Relaxed structures from a DFT study of the C11b MoSi2(110) / 7 atomic planes of N-terminated rock-salt TaN(111) / C11b MoSi2(110) junction

They can include metastable forms and reference structures, such as a clean host or a free molecule. Learned potentials proposed many of the starting structures, and made any amorphous part.

One of the parted halves (15 Mo and 30 Si atoms), relaxed in r2SCAN with the first 18 atoms held:
45
Lattice="7.9539 0 0 -3.977 6.9025 0 0 0 43" pbc="T T F"
Si -0.442 1.362 33.659
Mo 2.23 1.362 33.659
Si 4.902 1.362 33.659
Mo -1.747 3.663 33.659
Si 0.925 3.663 33.659
Si 3.535 3.663 33.659
Si -3.052 5.964 33.659
Si -0.442 5.964 33.659
Mo 2.23 5.964 33.659
Si 0.925 1.362 35.91
Si 3.535 1.362 35.91
Mo 6.207 1.362 35.91
Si -0.442 3.663 35.91
Mo 2.23 3.663 35.91
Si 4.902 3.663 35.91
Mo -1.747 5.964 35.91
Si 0.925 5.964 35.91
Si 3.535 5.964 35.91
Si 0.942 1.359 26.918
Si 3.514 1.359 26.918
Si -0.464 3.66 26.918
Si 4.918 3.661 26.918
Si 0.941 5.96 26.919
Si 3.513 5.961 26.918
Mo 6.203 1.358 27.006
Mo 2.227 3.66 27.007
Mo -1.75 5.961 27.007
Si -0.448 1.36 29.135
Si 4.903 1.36 29.136
Si 0.926 3.661 29.136
Si 3.529 3.661 29.135
Si -3.051 5.961 29.136
Si -0.448 5.961 29.136
Mo 2.228 1.36 29.183
Mo -1.749 3.661 29.183
Mo 2.228 5.962 29.183
Si 0.916 1.361 31.406
Si 3.543 1.361 31.406
Mo 6.206 1.361 31.419
Si -0.434 3.662 31.406
Mo 2.229 3.662 31.419
Si 4.893 3.662 31.406
Mo -1.748 5.963 31.419
Si 0.916 5.963 31.406
Si 3.543 5.963 31.406
